Relaxed point defects in Mg4GeSi (R-3m)

Each is one defect in a periodic cell, named by the atoms that it adds and removes. Nearby atoms may have rearranged, and its site needn't be the most stable one. Unless it was free, the lattice is the bulk crystal's, which may come from another functional.

One Ge vacancy (Ge7Mg32Si8, charge +2), relaxed in r2SCAN+rVV10:
47
Lattice="2.2421 -6.4724 7.3193 -6.7263 1.2945 7.3193 -2.2421 -9.0614 -7.3193" pbc="T T T"
Mg -2.254 -9.065 -4.525
Si -2.237 -6.489 -3.689
Mg -2.228 -11.653 -2.759
Mg -4.478 -7.758 -2.76
Mg -4.47 -10.351 -0.947
Mg -2.216 -6.465 -0.943
Ge -2.249 -11.672 0.014
Ge -4.498 -7.702 -0.011
Ge -2.222 -3.877 -0.002
Mg 0.004 -12.875 0.944
Mg -6.655 -9.084 0.937
Mg -2.244 -9.049 0.935
Mg -4.482 -5.163 0.937
Mg 0.022 -5.2 0.908
Mg -2.299 -1.349 0.944
Mg -0.012 -7.774 2.737
Mg -4.481 -7.743 2.747
Mg -2.256 -11.647 2.761
Mg -6.713 -3.894 2.775
Mg -2.238 -3.903 2.773
Si -2.249 -9.067 3.642
Si -6.753 -9.046 3.631
Si -2.219 -1.29 3.635
Si -4.503 -12.952 3.671
Si -4.471 -5.176 3.664
Si 0.033 -5.196 3.674
Mg -4.482 -10.339 4.533
Mg -0.007 -10.348 4.531
Mg -4.465 -2.595 4.544
Mg -6.709 -6.469 4.568
Mg -2.24 -6.5 4.557
Mg -4.421 -12.892 6.361
Mg -2.239 -9.079 6.369
Mg -6.743 -9.044 6.397
Mg -4.478 -5.194 6.371
Mg -0.071 -5.156 6.366
Mg -6.725 -1.37 6.361
Ge -4.498 -10.367 7.308
Ge -6.724 -6.476 7.312
Ge -2.223 -6.54 7.316
Ge -4.472 -2.57 7.292
Mg -4.504 -7.778 8.248
Mg -2.251 -3.89 8.254
Mg -2.244 -6.484 10.066
Mg -4.492 -2.588 10.063
Si -4.484 -7.754 10.994
Mg -4.467 -5.178 11.831

One Ge vacancy (Ge7Mg32Si8, charge -1, atomic moments summing to 0.2 μB), relaxed in r2SCAN+rVV10:
47
Lattice="2.2421 -6.4724 7.3193 -6.7263 1.2945 7.3193 -2.2421 -9.0614 -7.3193" pbc="T T T"
Mg -2.203 -9.046 -4.546
Si -2.249 -6.46 -3.626
Mg -2.245 -11.647 -2.741
Mg -4.495 -7.737 -2.723
Mg -4.494 -10.313 -0.908
Mg -2.232 -6.433 -0.913
Ge -2.276 -11.624 0.004
Ge -4.541 -7.71 0.001
Ge -2.191 -3.792 -0.011
Mg -0.112 -13.085 0.936
Mg -6.84 -9.051 0.936
Mg -2.269 -9.041 0.901
Mg -4.506 -5.175 0.906
Mg 0.028 -5.148 0.868
Mg -2.053 -1.15 0.868
Mg -2.254 -11.64 2.744
Mg -4.506 -7.777 2.747
Mg -0.006 -7.766 2.713
Mg -6.754 -3.912 2.737
Mg -2.242 -3.843 2.708
Si -2.246 -9.067 3.649
Si -0.006 -5.161 3.598
Si -4.508 -12.973 3.654
Si -6.715 -9.081 3.707
Si -4.474 -5.176 3.657
Si -2.213 -1.269 3.651
Mg -4.478 -10.399 4.597
Mg 0.034 -10.33 4.568
Mg -6.715 -6.476 4.592
Mg -2.214 -6.466 4.559
Mg -4.466 -2.602 4.562
Mg -4.667 -13.092 6.438
Mg -6.75 -9.095 6.437
Mg -2.214 -9.067 6.4
Mg -4.453 -5.201 6.405
Mg 0.119 -5.191 6.369
Mg -6.609 -1.157 6.369
Ge -4.53 -10.45 7.314
Ge -6.724 -6.475 7.312
Ge -2.179 -6.532 7.305
Ge -4.448 -2.618 7.303
Mg -4.489 -7.809 8.218
Mg -2.229 -3.929 8.213
Mg -2.226 -6.505 10.029
Mg -4.476 -2.595 10.047
Si -4.471 -7.782 10.93
Mg -4.518 -5.196 11.852

One Si vacancy (Ge8Mg32Si7, charge +2), relaxed in r2SCAN+rVV10:
47
Lattice="2.2421 -6.4724 7.3193 -6.7263 1.2945 7.3193 -2.2421 -9.0614 -7.3193" pbc="T T T"
Mg -2.232 -9.078 -4.592
Si -2.225 -6.456 -3.681
Mg -4.462 -7.793 -2.755
Mg -2.259 -11.661 -2.739
Mg -4.495 -10.367 -0.928
Mg -2.249 -6.474 -0.919
Ge -2.24 -11.639 0.02
Ge -8.955 -7.767 0.008
Ge -4.449 -7.79 0.02
Ge -0.014 -7.773 0.018
Ge -2.267 -3.867 -0.025
Mg 0.023 -12.954 0.899
Mg -6.721 -9.09 0.915
Mg -2.219 -9.063 0.875
Mg -4.468 -5.182 0.914
Mg 0.005 -5.158 0.892
Mg -2.222 -1.289 0.922
Mg -2.238 -11.739 2.718
Mg -4.557 -7.741 2.724
Mg 0.076 -7.708 2.719
Mg -6.708 -3.881 2.724
Mg -2.256 -3.863 2.75
Si -4.461 -12.941 3.66
Si -6.704 -9.124 3.663
Si -4.493 -5.199 3.675
Si -0.014 -5.186 3.654
Si -2.238 -1.297 3.657
Mg -4.549 -10.418 4.594
Mg 0.081 -10.386 4.589
Mg -6.736 -6.479 4.589
Mg -2.238 -6.392 4.594
Mg -4.485 -2.577 4.586
Mg -4.48 -12.969 6.421
Mg -6.728 -9.074 6.4
Mg -2.256 -9.065 6.441
Mg -4.498 -5.174 6.414
Mg 0.014 -5.19 6.423
Mg -6.722 -1.271 6.399
Ge -4.461 -10.355 7.296
Ge -2.236 -6.489 7.294
Ge -4.489 -2.595 7.305
Mg -4.474 -7.76 8.234
Mg -2.248 -3.876 8.209
Mg -4.481 -2.605 10.048
Mg -2.216 -6.467 10.053
Si -4.497 -7.709 10.971
Mg -4.478 -5.167 11.905

One interstitial Ge atom (Ge9Mg32Si8, charge -2), loosely relaxed in r2SCAN+rVV10:
49
Lattice="2.2421 -6.4724 7.3193 -6.7263 1.2945 7.3193 -2.2421 -9.0614 -7.3193" pbc="T T T"
Ge -2.304 -8.401 -6.325
Mg -2.294 -9.071 -3.98
Si -2.252 -6.384 -3.54
Mg -2.255 -11.738 -2.704
Mg -4.608 -7.685 -2.675
Mg -4.563 -10.306 -0.867
Mg -2.283 -6.422 -0.89
Ge -2.264 -11.575 -0.045
Ge -4.588 -7.745 0.027
Ge -2.287 -3.902 0.063
Mg -6.976 -8.977 0.889
Mg -2.297 -9.022 0.882
Mg -4.524 -5.207 0.902
Mg -1.935 -1.262 0.908
Mg 0.006 -5.234 0.985
Mg 0.018 -12.435 1.066
Mg -2.297 -11.64 2.717
Mg -0.041 -7.864 2.721
Mg -4.532 -7.77 2.725
Mg -6.659 -3.891 2.73
Mg -2.248 -3.863 2.731
Si -4.455 -12.905 3.537
Si -2.275 -9.05 3.634
Si -0.019 -5.168 3.628
Si -6.708 -9.072 3.683
Si -4.451 -5.191 3.677
Si -2.271 -1.335 3.774
Mg -4.479 -10.378 4.58
Mg -0.067 -10.35 4.581
Mg -2.195 -6.471 4.586
Mg -6.685 -6.378 4.589
Mg -4.429 -2.601 4.594
Mg -6.744 -1.808 6.245
Mg -6.732 -9.008 6.326
Mg -4.791 -12.979 6.401
Mg -2.202 -9.033 6.409
Mg 0.251 -5.264 6.42
Mg -4.429 -5.219 6.429
Ge -4.439 -10.338 7.248
Ge -6.726 -6.474 7.314
Ge -2.138 -6.497 7.285
Ge -4.462 -2.666 7.355
Mg -4.443 -7.819 8.201
Mg -2.163 -3.935 8.178
Mg -2.118 -6.556 9.987
Mg -4.471 -2.502 10.014
Si -4.475 -7.857 10.851
Mg -4.433 -5.169 11.289
Ge -4.421 -5.843 13.631

One interstitial Ge atom (Ge9Mg32Si8, charge +1, atomic moments summing to 0.3 μB), relaxed in r2SCAN+rVV10:
49
Lattice="2.2421 -6.4724 7.3193 -6.7263 1.2945 7.3193 -2.2421 -9.0614 -7.3193" pbc="T T T"
Mg -2.249 -9.052 -4.58
Si -2.22 -6.5 -3.649
Mg -2.254 -11.656 -2.775
Mg -4.48 -7.766 -2.755
Mg -4.492 -10.33 -1.032
Mg -2.243 -6.457 -0.931
Ge -0.018 -15.501 -0.014
Ge -2.244 -11.638 -0.009
Ge -4.501 -7.745 -0.01
Ge -2.239 -3.884 -0.005
Mg 0.019 -12.951 0.934
Mg -6.798 -8.996 0.878
Mg -2.176 -9.012 0.895
Mg -4.476 -5.154 0.927
Mg -0.005 -5.165 0.923
Mg -2.239 -1.294 0.91
Ge -4.481 -10.364 1.832
Mg -2.243 -3.886 2.73
Mg -2.164 -11.708 2.794
Mg 0.009 -7.777 2.751
Mg -4.476 -7.685 2.77
Mg -6.723 -3.879 2.759
Si -2.237 -1.303 3.617
Si -4.462 -12.955 3.66
Si -6.717 -9.077 3.661
Si -2.258 -9.091 3.666
Si -4.473 -5.163 3.666
Si -0.018 -5.187 3.662
Mg -4.483 -2.576 4.538
Mg 0.018 -10.368 4.585
Mg -6.713 -6.463 4.576
Mg -2.24 -6.466 4.574
Mg -4.473 -10.379 4.678
Mg -4.491 -12.94 6.389
Mg -2.24 -9.07 6.415
Mg -6.711 -9.05 6.41
Mg -4.483 -5.189 6.382
Mg -0.013 -5.19 6.382
Mg -6.748 -1.271 6.373
Ge -6.705 -6.457 7.313
Ge -2.249 -6.489 7.307
Ge -4.47 -2.557 7.304
Ge -4.483 -10.34 7.359
Mg -2.242 -3.971 8.216
Mg -4.479 -7.759 8.258
Mg -2.243 -6.488 10.066
Mg -4.544 -2.634 10.097
Si -4.484 -7.762 10.979
Mg -4.476 -5.19 11.891

One interstitial Ge atom (Ge9Mg32Si8, charge -1, atomic moments summing to 0.4 μB), loosely relaxed in r2SCAN+rVV10:
49
Lattice="2.2421 -6.4724 7.3193 -6.7263 1.2945 7.3193 -2.2421 -9.0614 -7.3193" pbc="T T T"
Ge -2.283 -8.41 -6.352
Mg -2.248 -9.054 -3.97
Si -2.249 -6.381 -3.538
Mg -2.247 -11.733 -2.709
Mg -4.585 -7.691 -2.688
Mg -4.551 -10.301 -0.88
Mg -2.275 -6.426 -0.89
Ge -2.28 -11.579 -0.037
Ge -4.589 -7.739 0.018
Ge -2.267 -3.893 0.038
Mg -6.955 -9.011 0.906
Mg -2.302 -9.027 0.884
Mg -4.511 -5.198 0.906
Mg -2.01 -1.288 0.924
Mg 0.02 -5.235 0.977
Mg -0.02 -12.417 1.085
Mg -2.319 -11.632 2.74
Mg -0.06 -7.867 2.708
Mg -4.529 -7.767 2.726
Mg -6.66 -3.897 2.739
Mg -2.238 -3.872 2.72
Si -4.476 -12.926 3.578
Si -2.282 -9.052 3.637
Si -0.025 -5.166 3.62
Si -6.701 -9.074 3.691
Si -4.445 -5.188 3.674
Si -2.25 -1.314 3.734
Mg -4.489 -10.368 4.591
Mg -0.066 -10.344 4.572
Mg -2.197 -6.474 4.584
Mg -6.667 -6.375 4.602
Mg -4.407 -2.608 4.571
Mg -6.706 -1.827 6.226
Mg -6.747 -9.007 6.334
Mg -4.716 -12.953 6.386
Mg -2.215 -9.043 6.405
Mg -4.425 -5.215 6.427
Mg 0.23 -5.23 6.404
Ge -4.459 -10.348 7.273
Ge -6.726 -6.474 7.314
Ge -2.136 -6.502 7.292
Ge -4.446 -2.663 7.348
Mg -4.451 -7.815 8.2
Mg -2.175 -3.94 8.191
Mg -2.141 -6.55 9.998
Mg -4.479 -2.507 10.02
Si -4.477 -7.86 10.848
Mg -4.479 -5.186 11.278
Ge -4.442 -5.834 13.66

One interstitial Si atom (Ge8Mg32Si9, charge +4), relaxed in r2SCAN+rVV10:
49
Lattice="2.2421 -6.4724 7.3193 -6.7263 1.2945 7.3193 -2.2421 -9.0614 -7.3193" pbc="T T T"
Mg -2.344 -9.098 -4.527
Si -2.316 -6.519 -3.598
Mg -2.326 -11.657 -2.657
Mg -4.537 -7.824 -2.689
Mg -4.588 -10.397 -0.868
Mg -2.364 -6.511 -0.861
Ge -2.284 -11.695 0.021
Ge -4.565 -7.827 0.037
Ge -2.368 -3.901 0.006
Ge -0.081 -0.058 0.086
Ge -0.036 -7.785 0.292
Mg -0.055 -13.016 0.949
Mg -2.36 -9.122 0.932
Mg -4.58 -5.231 0.928
Mg -0.199 -5.085 0.86
Mg -6.803 -9.096 0.966
Mg -2.31 -1.359 0.971
Mg -4.59 -7.795 2.748
Mg -6.849 -3.926 2.749
Mg -2.296 -11.734 2.764
Mg -2.348 -3.962 2.766
Si -0.249 -7.891 2.853
Si -4.593 -13.026 3.648
Si -2.235 -9.043 3.641
Si -0.059 -5.461 3.59
Si -6.816 -9.099 3.736
Si -4.606 -5.222 3.687
Si -2.329 -1.39 3.725
Mg -4.602 -10.426 4.62
Mg -0.086 -10.441 4.615
Mg -6.838 -6.517 4.573
Mg -2.366 -6.512 4.619
Mg -4.559 -2.665 4.631
Mg -4.556 -5.205 6.334
Mg -4.546 -13.02 6.443
Mg -2.314 -9.111 6.409
Mg -0.078 -5.262 6.44
Mg -6.854 -1.305 6.417
Mg -6.796 -9.127 6.469
Ge -4.553 -10.454 7.304
Ge -2.36 -6.495 7.37
Ge -4.589 -2.665 7.382
Mg -4.494 -7.981 8.178
Mg -2.215 -3.869 8.219
Mg -4.648 -5.275 9.218
Mg -2.208 -6.569 10.115
Mg -4.575 -2.525 10.128
Si -4.734 -7.666 10.898
Mg -4.504 -5.184 12.11

One interstitial Si atom (Ge8Mg32Si9, charge -2), relaxed in r2SCAN+rVV10:
49
Lattice="2.2421 -6.4724 7.3193 -6.7263 1.2945 7.3193 -2.2421 -9.0614 -7.3193" pbc="T T T"
Mg -2.254 -8.999 -4.549
Si -2.228 -6.42 -3.657
Mg -2.229 -11.626 -2.787
Mg -4.481 -7.738 -2.767
Mg -4.473 -10.393 -0.915
Mg -2.258 -6.473 -0.931
Ge -2.169 -11.705 -0.119
Ge -8.942 -7.769 -0.01
Ge -4.487 -7.765 -0.013
Ge -0.042 -7.779 -0.004
Ge -2.234 -3.878 0.011
Mg 0.015 -12.947 0.889
Mg -4.471 -5.185 0.934
Mg -0.003 -5.185 0.884
Mg -2.216 -1.277 0.932
Mg -2.305 -9.158 0.992
Mg -6.683 -9.086 0.954
Si -4.469 -10.861 2.229
Mg -2.098 -11.646 2.743
Mg -0.023 -7.751 2.742
Mg -2.237 -3.87 2.745
Mg -4.479 -7.822 2.768
Mg -6.727 -3.855 2.75
Si -4.464 -12.883 3.625
Si -4.479 -5.186 3.647
Si -0.001 -5.17 3.611
Si -2.176 -8.991 3.749
Si -6.791 -8.95 3.669
Si -2.252 -1.304 3.657
Mg -4.51 -2.571 4.521
Mg -0.005 -10.311 4.588
Mg -2.224 -6.455 4.566
Mg -6.781 -6.439 4.567
Mg -4.489 -10.257 4.708
Mg -4.529 -5.181 6.348
Mg 0.046 -5.186 6.332
Mg -6.726 -1.282 6.341
Mg -4.458 -12.937 6.377
Mg -2.208 -9.055 6.423
Mg -6.778 -9.037 6.355
Ge -4.534 -2.59 7.225
Ge -2.245 -6.471 7.299
Ge -4.486 -10.333 7.358
Mg -2.198 -3.945 8.127
Mg -4.513 -7.732 8.234
Mg -2.199 -6.453 10.048
Mg -4.609 -2.539 10.062
Si -4.486 -7.721 10.935
Mg -4.462 -5.147 11.854

One interstitial Si atom (Ge8Mg32Si9, charge +1, atomic moments summing to 0.3 μB), relaxed in r2SCAN+rVV10:
49
Lattice="2.2421 -6.4724 7.3193 -6.7263 1.2945 7.3193 -2.2421 -9.0614 -7.3193" pbc="T T T"
Mg -2.248 -9.053 -4.58
Si -2.224 -6.5 -3.65
Mg -2.255 -11.656 -2.775
Mg -4.481 -7.764 -2.755
Mg -4.491 -10.327 -1.018
Mg -2.243 -6.458 -0.93
Ge -0.013 -15.501 -0.013
Ge -2.25 -11.635 -0.005
Ge -4.502 -7.747 -0.009
Ge -2.239 -3.884 -0.006
Mg 0.019 -12.951 0.934
Mg -6.784 -9.002 0.884
Mg -2.191 -9.019 0.898
Mg -4.477 -5.155 0.928
Mg -0.003 -5.165 0.924
Mg -2.239 -1.293 0.911
Si -4.48 -10.371 1.837
Mg -2.244 -3.886 2.731
Mg -2.173 -11.703 2.788
Mg 0.007 -7.778 2.75
Mg -4.477 -7.699 2.765
Mg -6.723 -3.879 2.758
Si -2.238 -1.303 3.621
Si -4.461 -12.947 3.655
Si -6.71 -9.081 3.657
Si -2.266 -9.097 3.661
Si -4.474 -5.167 3.665
Si -0.017 -5.185 3.661
Mg -4.481 -2.577 4.539
Mg 0.016 -10.37 4.584
Mg -6.712 -6.465 4.575
Mg -2.242 -6.467 4.572
Mg -4.474 -10.379 4.667
Mg -4.491 -12.94 6.388
Mg -2.242 -9.069 6.414
Mg -6.711 -9.049 6.411
Mg -4.483 -5.19 6.383
Mg -0.013 -5.19 6.382
Mg -6.745 -1.269 6.375
Ge -6.708 -6.459 7.314
Ge -2.248 -6.486 7.307
Ge -4.461 -2.554 7.309
Ge -4.483 -10.339 7.357
Mg -2.241 -3.961 8.218
Mg -4.478 -7.758 8.258
Mg -2.242 -6.485 10.064
Mg -4.534 -2.628 10.093
Si -4.483 -7.76 10.981
Mg -4.475 -5.187 11.89

One interstitial Si atom (Ge8Mg32Si9, charge -1, atomic moments summing to 0.3 μB), loosely relaxed in r2SCAN+rVV10:
49
Lattice="2.2421 -6.4724 7.3193 -6.7263 1.2945 7.3193 -2.2421 -9.0614 -7.3193" pbc="T T T"
Mg -2.225 -9.034 -4.566
Si -2.215 -6.451 -3.661
Mg -2.242 -11.625 -2.76
Mg -4.469 -7.731 -2.763
Mg -4.501 -10.371 -0.926
Mg -2.252 -6.478 -0.933
Ge -2.22 -11.685 -0.045
Ge -4.494 -7.761 -0.016
Ge -0.034 -7.783 -0.005
Ge -2.239 -3.883 0.012
Mg 0.014 -12.95 0.908
Mg -6.696 -9.088 0.924
Mg -4.472 -5.187 0.935
Mg -0.02 -5.187 0.877
Mg -2.215 -1.281 0.925
Mg -2.281 -9.112 0.99
Si -4.492 -10.796 2.152
Mg -2.244 -3.868 2.739
Mg -2.098 -11.61 2.797
Mg -4.452 -7.816 2.76
Mg -0.005 -7.748 2.754
Mg -6.716 -3.863 2.752
Si -4.47 -12.851 3.608
Si -4.47 -5.197 3.639
Si -0.017 -5.159 3.63
Si -2.248 -1.281 3.647
Si -6.741 -9.031 3.669
Si -2.147 -8.991 3.759
Mg -4.513 -2.578 4.509
Mg 0.026 -10.313 4.601
Mg -6.744 -6.471 4.558
Mg -2.219 -6.453 4.573
Mg -4.425 -10.268 4.715
Mg -4.543 -5.187 6.337
Mg -6.739 -1.28 6.337
Mg -4.463 -12.925 6.381
Mg -6.765 -9.056 6.385
Mg -2.2 -9.048 6.437
Mg 0.026 -5.186 6.357
Ge -4.559 -2.598 7.202
Ge -6.701 -14.233 7.296
Ge -2.25 -6.474 7.306
Ge -4.485 -10.328 7.364
Mg -2.273 -3.958 8.108
Mg -4.508 -7.733 8.238
Mg -2.22 -6.446 10.045
Mg -4.635 -2.572 10.024
Si -4.48 -7.719 10.938
Mg -4.475 -5.14 11.856

One interstitial Mg atom (Ge16Mg65Si16, charge +2), relaxed in r2SCAN+rVV10:
97
Lattice="8.9684 -5.1779 -7.3193 0 10.3559 -7.3193 8.9684 5.1779 7.3193" pbc="T T T"
Mg 11.21 6.47 -12.799
Mg 8.84 5.103 -11.836
Si 4.49 7.768 -10.974
Mg 8.954 2.576 -10.067
Mg 6.713 6.46 -10.068
Mg 11.209 6.473 -9.911
Mg 8.954 0.013 -8.246
Mg 6.72 3.881 -8.234
Mg 11.21 3.885 -8.225
Mg 4.487 7.749 -8.249
Mg 8.966 7.771 -8.224
Mg 13.454 7.771 -8.223
Ge 11.21 -1.353 -7.274
Ge 4.487 2.588 -7.317
Ge 8.974 2.587 -7.324
Ge 13.446 2.587 -7.324
Ge 6.725 6.477 -7.325
Ge 11.209 6.474 -7.277
Ge 0.053 10.384 -7.275
Ge 4.431 10.383 -7.275
Mg 2.243 8.903 -6.454
Mg 8.84 -2.515 -6.45
Mg 6.721 1.3 -6.397
Mg 11.209 1.313 -6.393
Mg 4.487 5.165 -6.399
Mg 8.964 5.174 -6.391
Mg 13.454 5.175 -6.391
Mg 6.741 9.048 -6.393
Mg 15.678 9.048 -6.394
Mg 11.209 9.064 -6.391
Mg 6.711 -1.284 -4.569
Mg 4.486 2.591 -4.575
Mg 8.962 2.6 -4.565
Mg 13.456 2.601 -4.565
Mg 2.24 6.456 -4.57
Mg 6.729 6.464 -4.567
Mg 11.209 6.473 -4.55
Mg 15.689 6.464 -4.567
Mg 8.976 10.355 -4.566
Mg 13.443 10.354 -4.566
Mg 11.207 -1.139 -4.514
Mg 4.611 10.28 -4.515
Si 9.027 -2.622 -3.706
Si 13.39 -2.623 -3.707
Si 6.725 1.287 -3.652
Si 15.693 1.287 -3.652
Si 0.006 5.179 -3.655
Si 4.474 5.18 -3.654
Si 8.963 5.177 -3.661
Si 13.454 5.178 -3.661
Si 2.241 9.128 -3.708
Si 11.209 9.061 -3.663
Si 8.959 12.946 -3.654
Si 11.209 1.342 -3.643
Si 6.76 9.038 -3.646
Si 15.659 9.038 -3.646
Mg 4.482 -0.005 -2.77
Mg 2.24 3.879 -2.769
Mg 6.729 3.884 -2.757
Mg 15.688 3.885 -2.757
Mg 11.209 11.639 -2.76
Mg 8.965 0.015 -2.744
Mg 13.452 0.014 -2.745
Mg 11.208 3.902 -2.745
Mg 4.496 7.754 -2.747
Mg 8.982 7.754 -2.746
Mg 13.436 7.755 -2.746
Mg 6.737 11.638 -2.747
Mg 2.241 1.294 -1.074
Mg 6.739 1.304 -0.925
Mg 11.21 1.304 -0.912
Mg 15.68 1.305 -0.925
Mg 4.496 5.191 -0.926
Mg 8.981 5.187 -0.926
Mg 13.438 5.188 -0.925
Mg 11.21 9.041 -0.928
Mg 6.731 9.058 -0.914
Mg 8.965 12.928 -0.928
Ge 8.962 -0.002 -0.005
Ge 13.458 -0.003 -0.005
Ge 6.758 3.904 -0.012
Ge 11.21 3.881 0.003
Ge 15.66 3.906 -0.012
Ge 8.964 7.766 0.002
Ge 11.209 11.6 -0.018
Ge 6.726 11.655 -0.006
Mg 8.974 2.589 0.921
Mg 13.443 2.589 0.921
Mg 4.609 2.662 0.87
Mg 6.729 6.477 0.922
Mg 11.21 6.469 0.902
Mg 8.963 10.343 0.92
Mg 11.209 3.878 2.745
Mg 8.964 7.768 2.744
Mg 6.738 3.894 2.75
Si 11.209 6.469 3.617
Mg 8.966 5.173 4.549

One Mg vacancy (Ge16Mg63Si16, charge -2), relaxed in r2SCAN+rVV10:
95
Lattice="8.9684 -5.1779 -7.3193 0 10.3559 -7.3193 8.9684 5.1779 7.3193" pbc="T T T"
Si 8.972 0.024 -10.975
Si 4.503 7.752 -10.98
Si 13.442 7.753 -10.979
Mg 8.972 2.755 -10.187
Mg 6.871 6.381 -10.188
Mg 11.073 6.382 -10.186
Mg 6.706 3.87 -8.261
Mg 11.236 3.87 -8.262
Mg 8.972 7.788 -8.266
Mg 8.971 0.002 -8.24
Mg 4.489 7.766 -8.242
Mg 13.455 7.766 -8.24
Ge 6.74 -1.308 -7.314
Ge 11.201 -1.308 -7.313
Ge 8.971 2.592 -7.337
Ge 2.242 6.494 -7.31
Ge 6.732 6.468 -7.336
Ge 11.21 6.468 -7.335
Ge 15.7 6.493 -7.31
Ge 4.47 10.349 -7.312
Ge 13.472 10.349 -7.311
Mg 6.732 1.286 -6.402
Mg 11.21 1.286 -6.401
Mg 4.486 5.18 -6.4
Mg 8.971 5.173 -6.417
Mg 13.455 5.18 -6.4
Mg 6.726 9.053 -6.401
Mg 11.216 9.053 -6.401
Mg 8.971 -2.756 -6.289
Mg 2.103 9.144 -6.283
Mg 15.844 9.146 -6.278
Mg 4.49 2.587 -4.568
Mg 8.972 2.594 -4.582
Mg 13.454 2.587 -4.567
Mg 6.738 6.467 -4.581
Mg 11.205 6.467 -4.581
Mg 8.972 10.355 -4.569
Mg 6.759 -1.29 -4.548
Mg 11.186 -1.29 -4.547
Mg 2.269 6.491 -4.547
Mg 15.673 6.49 -4.547
Mg 4.486 10.326 -4.548
Mg 13.458 10.325 -4.548
Si 6.724 1.305 -3.659
Si 11.22 1.305 -3.658
Si 4.502 5.158 -3.657
Si 8.972 5.173 -3.657
Si 13.441 5.157 -3.657
Si 6.752 9.057 -3.657
Si 11.191 9.056 -3.657
Si 8.972 -2.492 -3.625
Si 2.34 9.005 -3.623
Si 15.603 9.003 -3.621
Mg 4.488 -0.012 -2.753
Mg 13.456 -0.012 -2.752
Mg 2.241 3.884 -2.751
Mg 6.728 3.875 -2.754
Mg 11.214 3.875 -2.754
Mg 15.702 3.884 -2.751
Mg 8.971 7.764 -2.752
Mg 11.217 11.65 -2.75
Mg 8.972 0.021 -2.744
Mg 4.515 7.748 -2.742
Mg 13.426 7.747 -2.742
Mg 6.726 11.65 -2.75
Mg 2.222 1.28 -0.941
Mg 6.714 1.293 -0.914
Mg 11.229 1.292 -0.913
Mg 15.722 1.279 -0.941
Mg 4.48 5.164 -0.913
Mg 8.971 5.179 -0.92
Mg 13.463 5.163 -0.913
Mg 6.738 9.079 -0.91
Mg 11.204 9.08 -0.91
Mg 8.971 12.976 -0.94
Ge 8.971 0.008 0.007
Ge 6.73 3.881 -0.001
Ge 11.212 3.881 -0.001
Ge 4.498 7.759 0.012
Ge 8.971 7.767 0.001
Ge 13.443 7.759 0.012
Mg 4.471 2.574 0.927
Mg 8.971 2.581 0.919
Mg 13.472 2.573 0.927
Mg 6.727 6.47 0.921
Mg 11.214 6.47 0.921
Mg 8.971 10.376 0.929
Mg 6.714 3.873 2.748
Mg 11.23 3.873 2.749
Mg 8.972 7.791 2.75
Si 8.972 2.578 3.638
Si 6.721 6.476 3.639
Si 11.222 6.476 3.639
Mg 8.972 5.175 4.531
Ge 8.972 5.178 7.211
